Relaxed structures from a DFT study of these cases:
- a 2-atom Mn cluster on bare TiN(111), ending in Ti
- a single Mn adatom on bare TiN(111), ending in Ti
- a 3-atom Mn cluster on bare TiN(111), ending in Ti
- a 4-atom Mn cluster on bare TiN(111), ending in Ti
- a 5-atom Mn cluster on bare TiN(111), ending in Ti
- a 6-atom Mn cluster on bare TiN(111), ending in Ti

They can include metastable forms and reference structures, such as a clean host or a free molecule. Learned potentials proposed many of the starting structures, and made any amorphous part.

A slab (Mn4N36O12Ti48, net moment 10.7 μB), relaxed in PBEsol with the first 48 atoms held:
100
Lattice="10.3475 0 0 -5.1737 8.9612 0 0 0 26.7" pbc="T T F"
O 1.725 0 2
O 6.898 0 2
O -0.862 1.494 2
O 4.311 1.494 2
O 1.725 2.987 2
O 6.898 2.987 2
O -0.862 4.481 2
O 4.311 4.481 2
O -3.449 5.974 2
O 1.725 5.974 2
O -0.862 7.468 2
O 4.311 7.468 2
Ti 3.449 0 2.95
Ti 8.623 0 2.95
Ti 0.862 1.494 2.95
Ti 6.036 1.494 2.95
Ti -1.725 2.987 2.95
Ti 3.449 2.987 2.95
Ti 0.862 4.481 2.95
Ti 6.036 4.481 2.95
Ti -1.725 5.974 2.95
Ti 3.449 5.974 2.95
Ti -4.312 7.468 2.95
Ti 0.862 7.468 2.95
N 0 0 4.17
N 5.174 0 4.17
N 2.587 1.494 4.17
N 7.761 1.494 4.17
N 0 2.987 4.17
N 5.174 2.987 4.17
N -2.587 4.481 4.17
N 2.587 4.481 4.17
N 0 5.974 4.17
N 5.174 5.974 4.17
N -2.587 7.468 4.17
N 2.587 7.468 4.17
Ti 1.725 0 5.389
Ti 6.898 0 5.389
Ti -0.862 1.494 5.389
Ti 4.311 1.494 5.389
Ti 1.725 2.987 5.389
Ti 6.898 2.987 5.389
Ti -0.862 4.481 5.389
Ti 4.311 4.481 5.389
Ti -3.449 5.974 5.389
Ti 1.725 5.974 5.389
Ti -0.862 7.468 5.389
Ti 4.311 7.468 5.389
N 3.444 0.007 6.614
N 0.854 1.488 6.619
N 6.036 1.495 6.599
N -1.719 2.99 6.605
N 3.436 2.985 6.615
N 0.858 4.48 6.619
N 6.035 4.487 6.606
N -1.717 5.987 6.613
N 3.449 5.964 6.618
N -4.31 7.463 6.619
N 0.87 7.466 6.613
N 3.454 8.949 6.614
Ti 5.173 -0.001 7.819
Ti 7.773 1.488 7.807
Ti 0.005 2.985 7.846
Ti 5.162 2.995 7.811
Ti -2.578 4.497 7.816
Ti 0.011 5.986 7.847
Ti 5.17 5.977 7.847
Ti 2.597 7.448 7.847
Ti -2.581 7.484 7.848
Ti 2.564 1.493 7.851
Ti 2.567 4.471 7.855
Ti 5.176 8.94 7.853
N 4.302 1.496 9.024
N 9.489 1.478 9.048
N 6.905 2.999 8.994
N -0.86 4.49 9.046
N -3.443 5.982 9.049
N 1.731 8.953 9.021
N 1.713 2.984 9.096
N 4.297 4.477 9.051
N 1.727 5.963 9.092
N -0.858 7.476 9.067
N 4.315 7.456 9.095
N -3.459 8.958 9.094
Ti 6.046 1.506 10.138
Ti 3.495 0.014 10.166
Ti 8.586 0.033 10.164
Ti 0.839 1.487 10.166
Ti 3.496 2.973 10.167
Ti 8.585 2.984 10.168
Ti 6.053 4.446 10.172
Ti 0.836 4.478 10.17
Ti -1.742 5.944 10.166
Ti 3.454 5.951 10.165
Ti 6.046 7.445 10.169
Ti 0.851 7.512 10.162
Mn 7.662 4.291 12.148
Mn 5.352 0.259 12.226
Mn 7.652 1.689 12.195
Mn 5.417 2.971 12.2

A slab (Mn4N36O12Ti48, net moment 0.3 μB), relaxed in PBEsol with the first 48 atoms held:
100
Lattice="10.3475 0 0 -5.1737 8.9612 0 0 0 26.7" pbc="T T F"
O 1.725 0 2
O 6.898 0 2
O -0.862 1.494 2
O 4.311 1.494 2
O 1.725 2.987 2
O 6.898 2.987 2
O -0.862 4.481 2
O 4.311 4.481 2
O -3.449 5.974 2
O 1.725 5.974 2
O -0.862 7.468 2
O 4.311 7.468 2
Ti 3.449 0 2.95
Ti 8.623 0 2.95
Ti 0.862 1.494 2.95
Ti 6.036 1.494 2.95
Ti -1.725 2.987 2.95
Ti 3.449 2.987 2.95
Ti 0.862 4.481 2.95
Ti 6.036 4.481 2.95
Ti -1.725 5.974 2.95
Ti 3.449 5.974 2.95
Ti -4.312 7.468 2.95
Ti 0.862 7.468 2.95
N 0 0 4.17
N 5.174 0 4.17
N 2.587 1.494 4.17
N 7.761 1.494 4.17
N 0 2.987 4.17
N 5.174 2.987 4.17
N -2.587 4.481 4.17
N 2.587 4.481 4.17
N 0 5.974 4.17
N 5.174 5.974 4.17
N -2.587 7.468 4.17
N 2.587 7.468 4.17
Ti 1.725 0 5.389
Ti 6.898 0 5.389
Ti -0.862 1.494 5.389
Ti 4.311 1.494 5.389
Ti 1.725 2.987 5.389
Ti 6.898 2.987 5.389
Ti -0.862 4.481 5.389
Ti 4.311 4.481 5.389
Ti -3.449 5.974 5.389
Ti 1.725 5.974 5.389
Ti -0.862 7.468 5.389
Ti 4.311 7.468 5.389
N 8.623 0.007 6.607
N 0.867 1.492 6.598
N 6.024 1.488 6.615
N 3.453 2.986 6.606
N 8.611 2.99 6.609
N 0.861 4.489 6.602
N 6.03 4.479 6.617
N -1.727 5.968 6.618
N 3.459 5.985 6.609
N -4.301 7.464 6.615
N 0.863 7.47 6.615
N -1.722 8.948 6.615
Ti 2.596 1.481 7.829
Ti 7.733 1.5 7.834
Ti -0.006 2.994 7.802
Ti 5.172 2.981 7.849
Ti 2.595 4.495 7.811
Ti -0.003 5.985 7.843
Ti 2.596 7.486 7.837
Ti -5.162 8.956 7.825
Ti 7.737 4.473 7.855
Ti 5.187 5.983 7.852
Ti -2.577 7.449 7.863
Ti -0.006 8.947 7.861
N 9.477 1.5 8.987
N 1.73 2.997 8.99
N -0.873 4.478 9.031
N 1.73 5.987 9.036
N 4.312 1.481 9.072
N 6.887 2.984 9.101
N 4.317 4.488 9.05
N 6.898 5.969 9.107
N -0.859 7.456 9.106
N 4.332 7.469 9.066
N -3.44 8.946 9.054
N 1.703 8.959 9.084
Ti 8.651 0.028 10.109
Ti 0.865 1.509 10.136
Ti 3.405 2.994 10.143
Ti 3.431 5.949 10.141
Ti 3.426 0.029 10.18
Ti 6.028 1.488 10.167
Ti -1.667 2.961 10.161
Ti 0.878 4.451 10.154
Ti 6.013 4.479 10.172
Ti -1.708 5.939 10.174
Ti 0.876 7.438 10.169
Ti -4.321 7.503 10.182
Mn -0.569 1.06 12.19
Mn 2.036 2.027 12.24
Mn 0.028 3.342 12.237
Mn 2.409 4.463 12.204

A slab (Mn4N36O12Ti48, net moment 2 μB), relaxed in PBEsol with the first 48 atoms held:
100
Lattice="10.3475 0 0 -5.1737 8.9612 0 0 0 26.7" pbc="T T F"
O 1.725 0 2
O 6.898 0 2
O -0.862 1.494 2
O 4.311 1.494 2
O 1.725 2.987 2
O 6.898 2.987 2
O -0.862 4.481 2
O 4.311 4.481 2
O -3.449 5.974 2
O 1.725 5.974 2
O -0.862 7.468 2
O 4.311 7.468 2
Ti 3.449 0 2.95
Ti 8.623 0 2.95
Ti 0.862 1.494 2.95
Ti 6.036 1.494 2.95
Ti -1.725 2.987 2.95
Ti 3.449 2.987 2.95
Ti 0.862 4.481 2.95
Ti 6.036 4.481 2.95
Ti -1.725 5.974 2.95
Ti 3.449 5.974 2.95
Ti -4.312 7.468 2.95
Ti 0.862 7.468 2.95
N 0 0 4.17
N 5.174 0 4.17
N 2.587 1.494 4.17
N 7.761 1.494 4.17
N 0 2.987 4.17
N 5.174 2.987 4.17
N -2.587 4.481 4.17
N 2.587 4.481 4.17
N 0 5.974 4.17
N 5.174 5.974 4.17
N -2.587 7.468 4.17
N 2.587 7.468 4.17
Ti 1.725 0 5.389
Ti 6.898 0 5.389
Ti -0.862 1.494 5.389
Ti 4.311 1.494 5.389
Ti 1.725 2.987 5.389
Ti 6.898 2.987 5.389
Ti -0.862 4.481 5.389
Ti 4.311 4.481 5.389
Ti -3.449 5.974 5.389
Ti 1.725 5.974 5.389
Ti -0.862 7.468 5.389
Ti 4.311 7.468 5.389
N 3.449 0.008 6.617
N 0.856 1.489 6.617
N 6.035 1.491 6.604
N -1.722 2.987 6.604
N 3.436 2.987 6.613
N 0.856 4.485 6.617
N 6.034 4.483 6.604
N -1.718 5.986 6.613
N 3.448 5.967 6.617
N -4.305 7.465 6.617
N 0.87 7.471 6.617
N 3.456 8.95 6.613
Ti 2.566 1.497 7.848
Ti 7.766 1.485 7.816
Ti 0.005 2.987 7.84
Ti 5.164 2.987 7.816
Ti -2.582 4.489 7.816
Ti 2.566 4.477 7.848
Ti 0.008 5.995 7.848
Ti 5.171 5.978 7.84
Ti -2.573 7.485 7.848
Ti 2.601 7.451 7.848
Ti 5.181 8.942 7.848
Ti -0.002 8.958 7.84
N -0.857 1.486 9.037
N 4.302 1.493 9.037
N 6.898 2.987 9.008
N -0.857 4.489 9.037
N 4.302 4.481 9.037
N -3.445 5.983 9.037
N 1.729 8.953 9.038
N 1.724 0 9.092
N 1.704 2.987 9.089
N 1.725 5.974 9.092
N 4.322 7.45 9.089
N -0.852 7.486 9.088
Ti 8.601 0.037 10.143
Ti 3.491 2.987 10.143
Ti -1.745 5.939 10.141
Ti 3.465 0.026 10.167
Ti 0.832 1.494 10.167
Ti 6.053 1.523 10.172
Ti 8.59 2.988 10.17
Ti 0.832 4.48 10.167
Ti 6.053 4.453 10.17
Ti 3.465 5.948 10.168
Ti -4.297 7.441 10.167
Ti 0.877 7.494 10.167
Mn 7.673 1.649 12.158
Mn 5.351 2.989 12.157
Mn 7.673 4.329 12.156
Mn 6.899 2.989 13.946

A slab (Mn4N36O12Ti48, net moment 11.5 μB), relaxed in r2SCAN+rVV10 with the first 48 atoms held:
100
Lattice="10.3475 0 0 -5.1737 8.9612 0 0 0 26.7" pbc="T T F"
O 1.725 0 2
O 6.898 0 2
O -0.862 1.494 2
O 4.311 1.494 2
O 1.725 2.987 2
O 6.898 2.987 2
O -0.862 4.481 2
O 4.311 4.481 2
O -3.449 5.974 2
O 1.725 5.974 2
O -0.862 7.468 2
O 4.311 7.468 2
Ti 3.449 0 2.95
Ti 8.623 0 2.95
Ti 0.862 1.494 2.95
Ti 6.036 1.494 2.95
Ti -1.725 2.987 2.95
Ti 3.449 2.987 2.95
Ti 0.862 4.481 2.95
Ti 6.036 4.481 2.95
Ti -1.725 5.974 2.95
Ti 3.449 5.974 2.95
Ti -4.312 7.468 2.95
Ti 0.862 7.468 2.95
N 0 0 4.17
N 5.174 0 4.17
N 2.587 1.494 4.17
N 7.761 1.494 4.17
N 0 2.987 4.17
N 5.174 2.987 4.17
N -2.587 4.481 4.17
N 2.587 4.481 4.17
N 0 5.974 4.17
N 5.174 5.974 4.17
N -2.587 7.468 4.17
N 2.587 7.468 4.17
Ti 1.725 0 5.389
Ti 6.898 0 5.389
Ti -0.862 1.494 5.389
Ti 4.311 1.494 5.389
Ti 1.725 2.987 5.389
Ti 6.898 2.987 5.389
Ti -0.862 4.481 5.389
Ti 4.311 4.481 5.389
Ti -3.449 5.974 5.389
Ti 1.725 5.974 5.389
Ti -0.862 7.468 5.389
Ti 4.311 7.468 5.389
N 3.447 0.006 6.625
N 0.856 1.492 6.632
N 6.038 1.498 6.619
N -1.724 2.989 6.623
N 3.442 2.986 6.629
N 0.86 4.479 6.63
N 6.037 4.482 6.623
N -1.72 5.981 6.625
N 3.45 5.968 6.632
N 0.868 7.468 6.626
N 6.035 7.465 6.63
N 3.451 8.955 6.629
Ti 5.177 0.006 7.849
Ti 2.568 1.495 7.866
Ti 7.762 1.491 7.854
Ti 0.003 2.987 7.872
Ti 5.171 2.987 7.854
Ti -2.581 4.491 7.85
Ti 2.574 4.476 7.874
Ti 0.006 5.982 7.862
Ti 5.172 5.977 7.872
Ti -2.584 7.477 7.862
Ti 2.597 7.452 7.866
Ti 5.176 8.948 7.874
N 1.711 0 9.097
N 4.306 1.498 9.061
N 9.488 1.479 9.075
N 1.71 2.987 9.103
N 6.899 2.988 9.053
N -0.86 4.495 9.074
N 4.297 4.475 9.074
N -3.438 5.983 9.073
N 1.732 5.963 9.097
N -0.853 7.484 9.072
N 4.318 7.455 9.103
N 1.73 8.959 9.061
Ti 3.47 0.009 10.193
Ti 8.605 0.009 10.206
Ti 0.841 1.49 10.231
Ti 3.466 2.976 10.205
Ti 8.606 2.987 10.218
Ti 0.845 4.485 10.231
Ti 6.044 4.466 10.218
Ti -1.719 5.983 10.201
Ti 3.457 5.953 10.231
Ti -4.299 7.455 10.231
Ti 0.86 7.491 10.194
Ti 6.034 1.491 10.255
Mn 7.71 4.395 12.338
Mn 5.25 0.137 12.368
Mn 7.746 1.664 12.391
Mn 5.327 3.062 12.39

A slab (Mn4N36O12Ti48, net moment 11.4 μB), relaxed in RPBE with the first 48 atoms held:
100
Lattice="10.3475 0 0 -5.1737 8.9612 0 0 0 26.7" pbc="T T F"
O 1.725 0 2
O 6.898 0 2
O -0.862 1.494 2
O 4.311 1.494 2
O 1.725 2.987 2
O 6.898 2.987 2
O -0.862 4.481 2
O 4.311 4.481 2
O -3.449 5.974 2
O 1.725 5.974 2
O -0.862 7.468 2
O 4.311 7.468 2
Ti 3.449 0 2.95
Ti 8.623 0 2.95
Ti 0.862 1.494 2.95
Ti 6.036 1.494 2.95
Ti -1.725 2.987 2.95
Ti 3.449 2.987 2.95
Ti 0.862 4.481 2.95
Ti 6.036 4.481 2.95
Ti -1.725 5.974 2.95
Ti 3.449 5.974 2.95
Ti -4.312 7.468 2.95
Ti 0.862 7.468 2.95
N 0 0 4.17
N 5.174 0 4.17
N 2.587 1.494 4.17
N 7.761 1.494 4.17
N 0 2.987 4.17
N 5.174 2.987 4.17
N -2.587 4.481 4.17
N 2.587 4.481 4.17
N 0 5.974 4.17
N 5.174 5.974 4.17
N -2.587 7.468 4.17
N 2.587 7.468 4.17
Ti 1.725 0 5.389
Ti 6.898 0 5.389
Ti -0.862 1.494 5.389
Ti 4.311 1.494 5.389
Ti 1.725 2.987 5.389
Ti 6.898 2.987 5.389
Ti -0.862 4.481 5.389
Ti 4.311 4.481 5.389
Ti -3.449 5.974 5.389
Ti 1.725 5.974 5.389
Ti -0.862 7.468 5.389
Ti 4.311 7.468 5.389
N 3.446 0.006 6.66
N 0.856 1.491 6.665
N 6.038 1.497 6.651
N -1.723 2.989 6.656
N 3.442 2.986 6.663
N 0.859 4.479 6.664
N 6.037 4.483 6.656
N -1.72 5.982 6.659
N 3.45 5.967 6.665
N 0.869 7.468 6.66
N 6.036 7.464 6.664
N 3.451 8.954 6.663
Ti 5.176 0.004 7.903
Ti 2.567 1.495 7.922
Ti 7.766 1.49 7.903
Ti 0.003 2.986 7.925
Ti 5.168 2.99 7.903
Ti -2.58 4.492 7.902
Ti 2.572 4.474 7.928
Ti 0.009 5.985 7.918
Ti 5.171 5.977 7.924
Ti -2.582 7.481 7.918
Ti 2.597 7.451 7.922
Ti 5.176 8.945 7.928
N 4.306 1.497 9.138
N 6.901 2.992 9.125
N 1.73 8.958 9.138
N 1.711 -0.001 9.182
N 9.488 1.481 9.153
N 1.71 2.986 9.186
N -0.859 4.492 9.151
N 4.299 4.477 9.153
N -3.441 5.983 9.15
N 1.73 5.963 9.182
N -0.855 7.481 9.156
N 4.317 7.455 9.186
Ti 3.477 0.009 10.297
Ti 8.602 0.017 10.303
Ti 0.84 1.49 10.317
Ti 6.038 1.497 10.337
Ti 3.475 2.978 10.303
Ti 8.6 2.988 10.32
Ti 0.843 4.482 10.317
Ti 6.048 4.462 10.32
Ti -1.727 5.97 10.302
Ti 3.457 5.953 10.317
Ti -4.301 7.451 10.317
Ti 0.856 7.497 10.298
Mn 7.704 4.383 12.41
Mn 5.255 0.147 12.458
Mn 7.722 1.671 12.469
Mn 5.345 3.045 12.469

A slab (Mn4N36O12Ti48, net moment 1.6 μB), relaxed in r2SCAN+rVV10 with the first 48 atoms held:
100
Lattice="10.3475 0 0 -5.1737 8.9612 0 0 0 26.7" pbc="T T F"
O 1.725 0 2
O 6.898 0 2
O -0.862 1.494 2
O 4.311 1.494 2
O 1.725 2.987 2
O 6.898 2.987 2
O -0.862 4.481 2
O 4.311 4.481 2
O -3.449 5.974 2
O 1.725 5.974 2
O -0.862 7.468 2
O 4.311 7.468 2
Ti 3.449 0 2.95
Ti 8.623 0 2.95
Ti 0.862 1.494 2.95
Ti 6.036 1.494 2.95
Ti -1.725 2.987 2.95
Ti 3.449 2.987 2.95
Ti 0.862 4.481 2.95
Ti 6.036 4.481 2.95
Ti -1.725 5.974 2.95
Ti 3.449 5.974 2.95
Ti -4.312 7.468 2.95
Ti 0.862 7.468 2.95
N 0 0 4.17
N 5.174 0 4.17
N 2.587 1.494 4.17
N 7.761 1.494 4.17
N 0 2.987 4.17
N 5.174 2.987 4.17
N -2.587 4.481 4.17
N 2.587 4.481 4.17
N 0 5.974 4.17
N 5.174 5.974 4.17
N -2.587 7.468 4.17
N 2.587 7.468 4.17
Ti 1.725 0 5.389
Ti 6.898 0 5.389
Ti -0.862 1.494 5.389
Ti 4.311 1.494 5.389
Ti 1.725 2.987 5.389
Ti 6.898 2.987 5.389
Ti -0.862 4.481 5.389
Ti 4.311 4.481 5.389
Ti -3.449 5.974 5.389
Ti 1.725 5.974 5.389
Ti -0.862 7.468 5.389
Ti 4.311 7.468 5.389
N 3.449 0.005 6.631
N 0.858 1.491 6.631
N 6.036 1.494 6.621
N -1.725 2.987 6.621
N 3.442 2.987 6.627
N 0.858 4.483 6.631
N 6.036 4.48 6.621
N -1.721 5.981 6.627
N 3.449 5.969 6.631
N -4.307 7.465 6.631
N 0.867 7.47 6.631
N 3.453 8.955 6.627
Ti 2.573 1.496 7.868
Ti 7.763 1.49 7.851
Ti 0.003 2.987 7.868
Ti 5.169 2.987 7.851
Ti -2.585 4.485 7.851
Ti 2.573 4.479 7.868
Ti 0.005 5.987 7.868
Ti 5.173 5.976 7.868
Ti -2.578 7.478 7.868
Ti 2.596 7.457 7.868
Ti 5.178 8.949 7.868
Ti -0.001 8.959 7.868
N 1.725 0 9.1
N 4.303 1.496 9.068
N 9.488 1.485 9.068
N 1.702 2.987 9.093
N 6.898 2.987 9.057
N -0.859 4.489 9.068
N 4.303 4.479 9.068
N -3.443 5.981 9.068
N 1.725 5.974 9.1
N 4.323 7.448 9.093
N -0.851 7.488 9.094
N 1.731 8.954 9.068
Ti 3.457 0.021 10.229
Ti 8.617 0.009 10.185
Ti 0.842 1.49 10.229
Ti 6.042 1.503 10.227
Ti 3.46 2.987 10.185
Ti 8.611 2.987 10.226
Ti 0.842 4.484 10.229
Ti 6.042 4.471 10.227
Ti -1.73 5.965 10.185
Ti 3.457 5.954 10.229
Ti -4.298 7.451 10.229
Ti 0.876 7.485 10.229
Mn 7.722 1.563 12.337
Mn 5.254 2.987 12.34
Mn 7.721 4.411 12.338
Mn 6.913 2.985 14.401

A slab (Mn4N36O12Ti48, net moment 2 μB), relaxed in RPBE with the first 48 atoms held:
100
Lattice="10.3475 0 0 -5.1737 8.9612 0 0 0 26.7" pbc="T T F"
O 1.725 0 2
O 6.898 0 2
O -0.862 1.494 2
O 4.311 1.494 2
O 1.725 2.987 2
O 6.898 2.987 2
O -0.862 4.481 2
O 4.311 4.481 2
O -3.449 5.974 2
O 1.725 5.974 2
O -0.862 7.468 2
O 4.311 7.468 2
Ti 3.449 0 2.95
Ti 8.623 0 2.95
Ti 0.862 1.494 2.95
Ti 6.036 1.494 2.95
Ti -1.725 2.987 2.95
Ti 3.449 2.987 2.95
Ti 0.862 4.481 2.95
Ti 6.036 4.481 2.95
Ti -1.725 5.974 2.95
Ti 3.449 5.974 2.95
Ti -4.312 7.468 2.95
Ti 0.862 7.468 2.95
N 0 0 4.17
N 5.174 0 4.17
N 2.587 1.494 4.17
N 7.761 1.494 4.17
N 0 2.987 4.17
N 5.174 2.987 4.17
N -2.587 4.481 4.17
N 2.587 4.481 4.17
N 0 5.974 4.17
N 5.174 5.974 4.17
N -2.587 7.468 4.17
N 2.587 7.468 4.17
Ti 1.725 0 5.389
Ti 6.898 0 5.389
Ti -0.862 1.494 5.389
Ti 4.311 1.494 5.389
Ti 1.725 2.987 5.389
Ti 6.898 2.987 5.389
Ti -0.862 4.481 5.389
Ti 4.311 4.481 5.389
Ti -3.449 5.974 5.389
Ti 1.725 5.974 5.389
Ti -0.862 7.468 5.389
Ti 4.311 7.468 5.389
N 3.449 0.006 6.664
N 0.858 1.49 6.664
N 6.036 1.493 6.654
N -1.724 2.987 6.653
N 3.44 2.987 6.661
N 0.858 4.484 6.664
N 6.036 4.481 6.654
N -1.72 5.982 6.661
N 3.449 5.969 6.664
N -4.306 7.465 6.664
N 0.868 7.47 6.664
N 3.454 8.954 6.661
Ti 2.571 1.497 7.924
Ti 7.764 1.488 7.902
Ti 0.004 2.987 7.919
Ti 5.167 2.987 7.902
Ti -2.584 4.486 7.902
Ti 2.571 4.478 7.924
Ti 0.006 5.99 7.924
Ti 5.172 5.977 7.919
Ti -2.577 7.48 7.924
Ti 2.597 7.455 7.924
Ti 5.18 8.946 7.924
Ti -0.002 8.958 7.919
N -0.858 1.485 9.144
N 4.302 1.494 9.144
N 6.898 2.987 9.13
N -0.858 4.489 9.144
N 4.302 4.481 9.144
N -3.444 5.983 9.144
N 1.73 8.953 9.144
N 1.725 0 9.186
N 1.703 2.987 9.179
N 1.724 5.974 9.185
N 4.322 7.449 9.179
N -0.852 7.486 9.179
Ti 3.46 0.022 10.319
Ti 8.612 0.019 10.286
Ti 0.838 1.493 10.319
Ti 6.045 1.508 10.319
Ti 3.47 2.987 10.285
Ti 8.606 2.987 10.32
Ti 0.838 4.482 10.319
Ti 6.044 4.466 10.32
Ti -1.735 5.956 10.286
Ti 3.46 5.953 10.319
Ti -4.299 7.448 10.319
Ti 0.875 7.488 10.319
Mn 7.701 1.596 12.424
Mn 5.291 2.983 12.423
Mn 7.703 4.379 12.423
Mn 6.9 2.988 14.43

A slab (Mn5N36O12Ti48, net moment 13.7 μB), relaxed in PBEsol with the first 48 atoms held:
101
Lattice="10.3475 0 0 -5.1737 8.9612 0 0 0 26.7" pbc="T T F"
O 1.725 0 2
O 6.898 0 2
O -0.862 1.494 2
O 4.311 1.494 2
O 1.725 2.987 2
O 6.898 2.987 2
O -0.862 4.481 2
O 4.311 4.481 2
O -3.449 5.974 2
O 1.725 5.974 2
O -0.862 7.468 2
O 4.311 7.468 2
Ti 3.449 0 2.95
Ti 8.623 0 2.95
Ti 0.862 1.494 2.95
Ti 6.036 1.494 2.95
Ti -1.725 2.987 2.95
Ti 3.449 2.987 2.95
Ti 0.862 4.481 2.95
Ti 6.036 4.481 2.95
Ti -1.725 5.974 2.95
Ti 3.449 5.974 2.95
Ti -4.312 7.468 2.95
Ti 0.862 7.468 2.95
N 0 0 4.17
N 5.174 0 4.17
N 2.587 1.494 4.17
N 7.761 1.494 4.17
N 0 2.987 4.17
N 5.174 2.987 4.17
N -2.587 4.481 4.17
N 2.587 4.481 4.17
N 0 5.974 4.17
N 5.174 5.974 4.17
N -2.587 7.468 4.17
N 2.587 7.468 4.17
Ti 1.725 0 5.389
Ti 6.898 0 5.389
Ti -0.862 1.494 5.389
Ti 4.311 1.494 5.389
Ti 1.725 2.987 5.389
Ti 6.898 2.987 5.389
Ti -0.862 4.481 5.389
Ti 4.311 4.481 5.389
Ti -3.449 5.974 5.389
Ti 1.725 5.974 5.389
Ti -0.862 7.468 5.389
Ti 4.311 7.468 5.389
N 8.626 0 6.606
N 0.872 1.486 6.606
N 6.027 1.502 6.615
N -1.722 2.989 6.6
N 3.445 2.989 6.619
N 0.871 4.491 6.606
N 6.027 4.477 6.616
N -1.721 5.979 6.607
N 3.449 5.982 6.619
N 0.865 7.483 6.615
N 6.04 7.455 6.615
N -1.725 8.957 6.619
Ti 2.598 1.485 7.847
Ti 7.753 1.489 7.815
Ti 0.018 2.988 7.798
Ti 2.599 4.491 7.847
Ti 7.753 4.487 7.817
Ti 0.008 5.994 7.823
Ti -2.588 7.457 7.847
Ti 2.585 7.479 7.845
Ti -5.165 8.944 7.822
Ti 5.167 0.017 7.854
Ti 5.152 2.989 7.854
Ti 5.167 5.959 7.854
N -0.854 1.487 8.998
N 1.742 2.99 9.042
N 6.894 2.99 9.031
N -0.854 4.492 8.998
N 6.887 0.01 9.065
N 4.302 1.493 9.107
N 4.302 4.487 9.108
N 1.731 5.99 9.059
N 6.888 5.969 9.065
N -0.859 7.481 9.064
N 4.314 7.459 9.065
N -3.441 8.951 9.06
Ti -1.704 2.991 10.145
Ti 8.639 0.044 10.181
Ti 0.828 1.507 10.161
Ti 6.093 1.509 10.17
Ti 3.432 2.993 10.164
Ti 0.828 4.476 10.16
Ti 6.094 4.476 10.171
Ti -1.707 5.94 10.184
Ti 3.437 5.997 10.179
Ti 0.845 7.444 10.179
Ti -4.328 7.503 10.178
Ti -1.735 8.949 10.178
Mn -0.11 0.298 12.147
Mn -0.102 5.677 12.145
Mn 8.027 1.618 12.194
Mn -0.044 2.985 12.226
Mn -2.314 4.354 12.194

A slab (Mn5N36O12Ti48, net moment 15.4 μB), relaxed in PBEsol with the first 48 atoms held:
101
Lattice="10.3475 0 0 -5.1737 8.9612 0 0 0 26.7" pbc="T T F"
O 1.725 0 2
O 6.898 0 2
O -0.862 1.494 2
O 4.311 1.494 2
O 1.725 2.987 2
O 6.898 2.987 2
O -0.862 4.481 2
O 4.311 4.481 2
O -3.449 5.974 2
O 1.725 5.974 2
O -0.862 7.468 2
O 4.311 7.468 2
Ti 3.449 0 2.95
Ti 8.623 0 2.95
Ti 0.862 1.494 2.95
Ti 6.036 1.494 2.95
Ti -1.725 2.987 2.95
Ti 3.449 2.987 2.95
Ti 0.862 4.481 2.95
Ti 6.036 4.481 2.95
Ti -1.725 5.974 2.95
Ti 3.449 5.974 2.95
Ti -4.312 7.468 2.95
Ti 0.862 7.468 2.95
N 0 0 4.17
N 5.174 0 4.17
N 2.587 1.494 4.17
N 7.761 1.494 4.17
N 0 2.987 4.17
N 5.174 2.987 4.17
N -2.587 4.481 4.17
N 2.587 4.481 4.17
N 0 5.974 4.17
N 5.174 5.974 4.17
N -2.587 7.468 4.17
N 2.587 7.468 4.17
Ti 1.725 0 5.389
Ti 6.898 0 5.389
Ti -0.862 1.494 5.389
Ti 4.311 1.494 5.389
Ti 1.725 2.987 5.389
Ti 6.898 2.987 5.389
Ti -0.862 4.481 5.389
Ti 4.311 4.481 5.389
Ti -3.449 5.974 5.389
Ti 1.725 5.974 5.389
Ti -0.862 7.468 5.389
Ti 4.311 7.468 5.389
N 3.434 0 6.614
N 8.624 0.007 6.601
N 0.862 1.499 6.614
N 6.032 1.503 6.607
N -1.714 3.001 6.614
N 3.453 2.982 6.619
N 0.874 4.483 6.614
N 6.041 4.477 6.62
N -1.726 5.98 6.613
N 3.457 5.965 6.615
N 0.86 7.471 6.601
N 6.031 7.461 6.614
Ti 5.156 0.009 7.813
Ti 7.763 1.515 7.813
Ti 0.016 3.003 7.845
Ti 0 5.971 7.82
Ti -2.608 7.462 7.845
Ti 2.591 7.461 7.803
Ti -5.171 8.96 7.822
Ti 2.572 1.493 7.852
Ti 5.171 2.993 7.851
Ti -2.578 4.495 7.851
Ti 2.604 4.464 7.852
Ti 5.182 5.952 7.852
N 6.891 0.016 8.987
N -0.86 1.508 9.03
N 1.738 5.969 9.031
N -0.871 7.474 9.031
N 4.313 7.456 9.03
N 1.718 0 9.077
N 4.298 1.491 9.059
N 1.737 2.986 9.101
N 6.912 3 9.059
N -0.854 4.488 9.076
N 4.318 4.475 9.11
N 6.897 5.966 9.101
Ti 8.604 0.002 10.145
Ti 0.879 7.488 10.146
Ti 0.828 1.465 10.168
Ti 6.058 1.464 10.172
Ti 3.458 2.969 10.17
Ti 8.62 2.956 10.184
Ti 0.861 4.531 10.165
Ti 6.057 4.47 10.17
Ti -1.673 5.993 10.167
Ti 3.427 6.024 10.181
Ti 6.002 7.5 10.167
Ti -1.687 8.953 10.183
Mn 10.042 0 12.21
Mn 7.661 1.277 12.197
Mn 0.164 6.229 12.21
Mn 0.242 8.938 12.197
Mn 2.48 7.659 12.256
